Relaxed structures from a DFT study of interstitial O in amorphous InGaZnO4 of low density (4.75 g/cm³)

They can include metastable forms and reference structures, such as a clean host or a free molecule. Learned potentials proposed many of the starting structures, and made any amorphous part.

A periodic cell (Ga24In24O97Zn24, charge -2), relaxed in HSE06:
169
Lattice="13.8357 0 0 0 13.8357 0 0 0 13.8357" pbc="T T T"
O 8.565 8.527 0.158
O 5.266 11.432 0.187
O 6.976 5.184 0.267
O 13.263 10.219 0.302
In 2.842 7.271 0.405
O 11.738 7.872 0.639
O 3 9.45 0.589
Zn 1.375 10.557 0.604
O 10.173 11.206 0.657
O 0.83 7.411 0.774
Zn 8.699 4.54 0.911
Ga 8.63 10.216 1.01
O 9.767 6.066 1.329
In 11.502 9.796 1.353
O 8.741 2.748 1.567
Zn 5.777 5.538 1.65
Zn 7.997 13.338 1.651
O 13.259 5.356 1.814
O 4.122 6.63 1.836
O 7.54 11.355 1.916
Ga 5.727 11.745 1.935
Zn 8.541 7.508 1.959
Zn 11.569 6.242 2.052
O 6.045 13.535 2.196
O 9.58 9.229 2.49
Zn 0.643 6.664 2.632
O 1.27 10.836 2.563
O 6.999 6.732 2.679
O 4.771 4.312 2.995
O 8.816 0.346 3.198
Ga 8.443 2.193 3.235
O 12.072 10.423 3.246
O 4.58 11.134 3.178
Ga 3.814 5.816 3.483
O 6.647 2.218 3.583
Ga 13.813 10.03 3.586
Ga 2.792 10.98 3.589
Ga 5.912 0.543 3.794
O 0.157 8.187 3.776
O 11.236 6.742 3.912
O 2.076 6.117 3.976
In 10.337 10.039 4.342
O 4.378 1.296 4.403
Ga 5.077 3.104 4.369
Ga 6.575 6.954 4.421
O 3.113 9.342 4.419
O 9.188 3.035 4.752
O 6.476 8.737 4.76
Zn 4.919 9.851 4.797
O 2.394 12.248 4.848
Ga 8.654 13.238 4.766
O 4.905 6.36 4.922
Zn 9.675 6.879 4.883
O 8.838 11.421 4.852
Zn 12.666 7.279 4.987
O 8.048 5.992 5.175
O 6.874 13.542 5.196
O 1.636 1.503 5.408
O 0.417 10.228 5.384
Zn 3.16 0.118 5.457
O 3.637 3.803 5.546
In 1.663 8.395 5.487
O 9.299 8.695 5.571
O 10.029 0.117 5.745
O 12.511 2.136 5.737
O 6.295 3.807 5.745
Ga 8.067 4.209 5.67
O 13.367 13.105 5.665
Zn 10.529 2.023 5.806
Zn 1.817 5.445 5.764
In 7.616 10.012 5.864
Ga 1.038 11.957 6.109
Ga 0.087 0.966 6.205
O 0.373 6.818 6.192
O 11.237 10.68 6.198
O 5.83 10.992 6.179
Ga 2.45 2.738 6.448
In 11.472 12.663 6.355
Zn 13.023 3.76 6.564
O 11.788 8.094 6.619
In 4.973 5.109 6.731
Ga 6.022 12.741 6.685
O 1.077 3.991 6.907
O 11.714 5.057 7.029
Zn 12.86 9.847 6.981
O 4.525 13.672 6.958
O 1.76 13.306 7.237
O 2.535 8.867 7.335
O 8.652 4.254 7.45
O 3.043 5.786 7.351
In 10.037 8.761 7.62
O 0.315 11.21 7.72
O 10.491 2.419 7.794
O 5.633 6.91 7.761
In 12.813 6.77 7.889
O 8.007 9.628 7.929
O 3.001 2.038 8.032
O 13.69 1.179 8.091
Ga 10.456 4.228 8.111
O 7.23 12.768 8.105
Zn 11.85 1.339 8.309
O 8.986 7.102 8.334
In 3.713 7.552 8.338
O 11.633 13.237 8.344
O 5.362 3.871 8.515
Zn 1.362 9.777 8.599
In 3.353 13.677 8.635
O 13.504 8.711 8.651
In 1.739 4.994 8.846
In 0.278 13.08 8.84
In 7.355 3.582 8.886
In 7.088 7.851 8.852
O 10.882 10.041 9.127
Zn 7.898 11.123 9.11
O 13.631 5.378 9.215
O 3.636 11.49 9.214
Ga 4.015 2.868 9.29
O 11.508 7.306 9.643
Ga 7.748 13.695 9.597
O 7.47 1.675 9.709
O 2.408 6.783 9.813
O 10.688 4.681 9.86
O 4.917 8.496 9.894
In 11.125 11.992 9.904
Ga 12.216 9.007 9.966
Ga 4.782 10.377 10.028
O 9.057 12.476 10.102
O 1.916 13.413 10.125
O 4.558 1.364 10.165
O 2.862 3.954 10.227
In 9.385 6.367 10.258
O 13.226 11.856 10.268
O 7.744 4.936 10.355
O 6.528 10.728 10.396
O 1.726 9.622 10.498
O 7.817 7.802 10.803
In 12.427 5.83 10.857
Ga 6.1 1.439 11.105
Ga 1.678 7.881 11.087
In 2.276 11.608 11.05
O 6.655 13.525 11.174
Ga 4.904 7.551 11.581
O 5.098 5.743 11.689
O 12.38 9.445 11.697
Zn 3.256 5.046 11.767
O 4.192 10.927 11.77
O 0.161 7.09 11.865
O 10.47 6.292 12.035
O 11.303 12.451 11.963
In 6.909 4.586 12.195
O 3.167 7.801 12.228
In 6.272 11.815 12.21
Zn 7.597 8.948 12.315
In 13.088 11.341 12.302
O 6.525 2.523 12.458
Zn 10.711 4.336 12.521
O 12.617 4.558 12.502
O 5.66 8.733 12.784
O 1.246 11.69 12.826
O 9.046 3.669 12.87
O 8.022 10.904 12.859
In 9.53 12.373 12.865
Zn 13.22 8.36 13.243
O 2.248 5.294 13.339
Ga 4.349 9.935 13.369
Zn 8.276 2.006 13.583
Zn 10.101 7.298 13.581
O 8.491 0.077 13.717
In 0.227 5.484 13.717
